Relaxed crystal structures

LiBO2 (I-42d), relaxed in BEEF-vdW:
{"group": "I-42d", "cell": {"a": 4.21, "c": 6.624}, "sites": [["B", "4a", 0, 0, 0], ["Li", "4b", 0, 0, 0.5], ["O", "8d", 0.1585, 0.25, 0.125]]}

LiBO2 (R-3m), relaxed in r2SCAN:
{"group": "R-3m", "cell": {"a": 2.492, "c": 13.592}, "sites": [["Li", "3a", 0, 0, 0], ["B", "3b", 0, 0, 0.5], ["O", "6c", 0, 0, 0.2327]]}
